Relaxed structures from a DFT study of a free-standing (111) film of 8 cation layers cut from polar orthorhombic (Pca21) Hf0.5Zr0.5O2; polar axis c, Hf and Zr in alternate planes, with 1 × (OH⁻ added on the positive face and H⁺ added on the negative face) per 45 Å² cell

They can include metastable forms, forms that only their symmetry keeps from distorting, and reference structures, such as a clean host or a free molecule. Many lattices were held, and may come from another functional. Learned potentials proposed many of the starting structures, and made any amorphous part.

A film (2 H, 16 Hf, 65 O and 16 Zr atoms), relaxed in r2SCAN+rVV10:
99
Lattice="7.1419 0 0 3.5415 6.3552 0 0 0 38.7" pbc="T T F"
H 5.726 5.349 7.004
O 5.723 4.6 7.609
O 0.752 0.35 8.066
O 8.712 5.719 8.109
O 3.664 2.539 8.266
Zr 3.61 4.9 8.743
Hf 5.247 1.292 9.027
Zr 1.84 1.731 9.018
O 6.873 2.6 9.018
Hf 7.183 4.651 9.137
O 3.369 0.307 9.658
O 9.086 3.747 9.799
O 5.044 4.695 10.108
O 6.364 0.046 10.274
O 4.633 2.068 10.922
O 1.59 1.431 11.043
O 7.245 4.63 11.317
Zr 3.485 0.46 11.805
Zr 5.347 3.703 11.904
Hf 8.818 3.373 11.962
Hf 7.176 0.235 12.093
O 3.328 4.508 12.217
O 6.966 2.298 12.592
O 5.459 5.776 12.785
O 5.172 0.22 12.896
O 2.859 2.039 13.145
O 8.168 4.083 13.893
O 5.158 3.436 14.007
O 7.255 0.295 14.324
Zr 7.031 2.471 14.731
Zr 8.921 5.714 14.837
Hf 5.229 5.368 14.924
Hf 3.589 2.263 15.031
O 3.363 0.162 15.067
O 3.373 4.31 15.549
O 5.447 1.436 15.712
O 1.597 2.215 15.822
O 6.416 4.059 16.104
O 8.715 5.456 16.945
O 4.607 6.084 16.855
O 3.667 2.306 17.265
Zr 3.446 4.487 17.685
Zr 1.792 1.379 17.779
Hf 5.242 1.028 17.862
O 6.921 2.172 17.996
Hf 7.146 4.281 17.977
O 6.932 6.326 18.494
O 9.001 3.452 18.656
O 5.154 4.222 18.771
O 9.971 6.075 19.049
O 4.628 1.741 19.797
O 1.586 1.118 19.89
O 7.223 4.32 20.213
Zr 3.463 0.148 20.628
Zr 5.348 3.392 20.725
Hf 8.798 3.043 20.813
O 3.336 4.187 20.938
Hf 3.558 6.297 20.923
O 6.947 1.984 21.445
O 5.414 5.469 21.601
O 8.71 6.237 21.719
O 2.849 1.734 21.991
O 8.188 3.756 22.746
O 5.141 3.135 22.837
O 3.634 6.33 23.163
Zr 7.017 2.158 23.58
Hf 5.212 5.056 23.747
Zr 8.898 5.414 23.677
Hf 3.572 1.953 23.868
O 6.892 6.2 23.882
O 3.355 3.999 24.388
O 5.423 1.136 24.552
O 1.582 1.883 24.66
O 6.423 3.758 24.929
O 4.617 5.746 25.693
O 8.716 5.171 25.802
O 3.641 1.998 26.105
Zr 3.427 4.178 26.508
Zr 1.777 1.048 26.624
Hf 5.207 0.742 26.747
O 6.907 1.861 26.827
Hf 7.134 3.992 26.799
O 6.906 6.006 27.349
O 1.829 3.154 27.477
O 5.153 3.85 27.585
O 10.013 5.77 27.894
O 1.582 0.859 28.72
O 4.575 1.437 28.662
O 7.218 4.055 29.063
Zr 5.301 3.174 29.519
Hf 1.562 2.69 29.553
Zr 6.992 6.162 29.566
O 3.263 3.793 29.832
Hf 3.407 6.043 29.786
O 6.863 1.825 30.27
O 5.254 5.181 30.332
O 8.694 5.872 30.55
O 2.675 1.392 30.911
H 3.142 1.685 31.696

A film (2 H, 16 Hf, 65 O and 16 Zr atoms), relaxed in r2SCAN+rVV10:
99
Lattice="7.1419 0 0 3.5415 6.3552 0 0 0 38.8" pbc="T T F"
H 5.751 5.352 7.002
O 5.747 4.605 7.61
O 0.776 0.354 8.068
O 8.735 5.724 8.11
O 3.687 2.543 8.268
Zr 3.634 4.904 8.743
Hf 5.27 1.296 9.029
Zr 1.863 1.736 9.02
O 6.896 2.604 9.02
Hf 7.206 4.655 9.137
O 3.392 0.31 9.661
O 9.108 3.751 9.801
O 5.067 4.698 10.108
O 6.388 0.05 10.275
O 4.655 2.071 10.924
O 1.613 1.435 11.046
O 7.267 4.633 11.318
Zr 3.507 0.463 11.806
Zr 5.368 3.707 11.906
Hf 8.84 3.376 11.965
Hf 7.198 0.239 12.096
O 3.35 4.511 12.218
O 6.988 2.301 12.595
O 5.481 5.78 12.788
O 5.194 0.223 12.899
O 2.882 2.043 13.148
O 8.191 4.087 13.896
O 5.18 3.44 14.01
O 7.277 0.298 14.327
Zr 7.054 2.475 14.734
Zr 8.944 5.718 14.843
Hf 5.251 5.371 14.928
Hf 3.612 2.267 15.034
O 3.385 0.166 15.071
O 3.395 4.314 15.554
O 5.469 1.439 15.716
O 1.619 2.218 15.826
O 6.439 4.063 16.109
O 4.629 6.087 16.86
O 8.736 5.46 16.95
O 3.689 2.309 17.269
Zr 3.468 4.49 17.69
Zr 1.813 1.383 17.784
Hf 5.263 1.031 17.868
O 6.943 2.174 18.002
Hf 7.166 4.283 17.983
O 6.953 6.328 18.5
O 9.022 3.455 18.662
O 5.175 4.224 18.777
O 9.992 6.077 19.056
O 4.649 1.742 19.804
O 1.606 1.119 19.896
O 7.242 4.32 20.221
Zr 3.482 0.148 20.634
Zr 5.367 3.393 20.732
Hf 8.817 3.043 20.82
O 3.355 4.187 20.944
Hf 3.576 6.296 20.93
O 6.966 1.983 21.453
O 5.432 5.47 21.608
O 8.728 6.236 21.727
O 2.869 1.734 21.998
O 5.158 3.135 22.845
O 8.207 3.754 22.755
O 3.65 6.327 23.174
Zr 7.033 2.156 23.588
Zr 8.914 5.411 23.688
Hf 5.229 5.053 23.757
Hf 3.586 1.952 23.877
O 6.908 6.198 23.891
O 3.373 3.995 24.404
O 5.437 1.135 24.562
O 1.598 1.879 24.666
O 6.44 3.754 24.938
O 4.643 5.736 25.706
O 8.73 5.169 25.809
O 3.654 1.994 26.123
Zr 3.443 4.175 26.527
Zr 1.788 1.046 26.63
Hf 5.222 0.737 26.752
O 6.92 1.858 26.828
Hf 7.141 3.987 26.812
O 6.931 6.001 27.371
O 1.833 3.157 27.485
O 5.169 3.845 27.611
O 10.034 5.777 27.889
O 1.601 0.862 28.715
O 4.606 1.43 28.689
O 7.22 4.037 29.087
Hf 1.581 2.688 29.563
Zr 5.308 3.164 29.555
Zr 7.016 6.157 29.575
O 3.294 3.801 29.781
Hf 3.425 6.035 29.785
O 6.91 1.806 30.308
O 5.276 5.206 30.38
O 8.721 5.829 30.545
O 2.797 1.451 30.92
H 2.533 1.166 31.798

A film (2 H, 16 Hf, 65 O and 16 Zr atoms), relaxed in r2SCAN+rVV10:
99
Lattice="7.1419 0 0 3.5415 6.3552 0 0 0 38.6" pbc="T T F"
H 5.716 3.849 6.977
O 5.671 4.625 7.544
O 0.699 0.367 8.048
O 8.719 5.705 8.03
O 3.69 2.55 8.164
Zr 3.609 4.899 8.659
Zr 1.852 1.734 8.927
O 6.873 2.614 8.89
Hf 5.268 1.273 8.951
Hf 7.175 4.662 9.053
O 3.372 0.319 9.563
O 9.078 3.741 9.712
O 5.037 4.738 10.045
O 6.316 0.046 10.23
O 4.626 2.086 10.833
O 1.585 1.431 10.953
O 7.245 4.636 11.225
Zr 3.489 0.467 11.718
Zr 5.34 3.715 11.823
Hf 8.815 3.374 11.879
Hf 7.179 0.24 12.021
O 3.324 4.512 12.145
O 6.966 2.305 12.508
O 5.467 5.783 12.711
O 5.164 0.234 12.826
O 2.855 2.042 13.061
O 8.165 4.09 13.809
O 5.155 3.441 13.926
O 7.252 0.3 14.242
Zr 7.029 2.478 14.65
Hf 5.228 5.374 14.846
Zr 8.917 5.72 14.76
Hf 3.587 2.269 14.949
O 3.36 0.17 14.996
O 3.371 4.316 15.47
O 5.446 1.443 15.633
O 1.594 2.222 15.74
O 6.416 4.066 16.025
O 4.604 6.092 16.776
O 8.713 5.464 16.868
O 3.665 2.314 17.185
Zr 3.445 4.494 17.606
Zr 1.789 1.387 17.699
Hf 5.24 1.036 17.784
O 6.92 2.18 17.918
Hf 7.143 4.289 17.899
O 6.929 6.335 18.416
O 8.999 3.46 18.578
O 5.152 4.23 18.693
O 9.969 6.083 18.971
O 4.627 1.75 19.72
O 1.584 1.127 19.812
O 7.22 4.329 20.136
Zr 3.46 0.158 20.55
Zr 5.345 3.402 20.65
Hf 8.796 3.052 20.736
Hf 3.555 6.306 20.845
O 3.334 4.196 20.861
O 6.945 1.994 21.369
O 5.412 5.479 21.524
O 8.707 6.246 21.642
O 2.848 1.744 21.915
O 8.187 3.766 22.671
O 5.139 3.146 22.762
O 3.631 6.34 23.087
Zr 7.015 2.168 23.505
Zr 8.896 5.424 23.601
Hf 5.21 5.066 23.673
Hf 3.569 1.963 23.794
O 6.89 6.21 23.806
O 3.353 4.009 24.314
O 5.42 1.147 24.477
O 1.58 1.892 24.586
O 6.422 3.768 24.854
O 4.616 5.756 25.619
O 8.714 5.181 25.727
O 3.639 2.008 26.032
Zr 3.425 4.189 26.433
Zr 1.775 1.058 26.552
Hf 5.205 0.752 26.673
Hf 7.132 4.002 26.725
O 6.905 1.872 26.752
O 6.904 6.017 27.275
O 1.826 3.165 27.403
O 5.151 3.861 27.512
O 10.012 5.781 27.82
O 1.58 0.87 28.648
O 4.574 1.447 28.589
O 7.215 4.065 28.989
Zr 5.298 3.185 29.447
Hf 1.559 2.701 29.481
Zr 6.989 6.172 29.492
Hf 3.405 6.054 29.713
O 3.261 3.804 29.76
O 6.862 1.837 30.198
O 5.252 5.192 30.259
O 8.691 5.882 30.476
O 2.674 1.403 30.838
H 3.141 1.696 31.623
